Relaxed crystal structures

CaC2 (I4/mmm), relaxed in B3LYP:
{"group": "I4/mmm", "cell": {"a": 3.932, "c": 6.4}, "sites": [["Ca", "2a", 0, 0, 0], ["C", "4e", 0, 0, 0.4027]]}
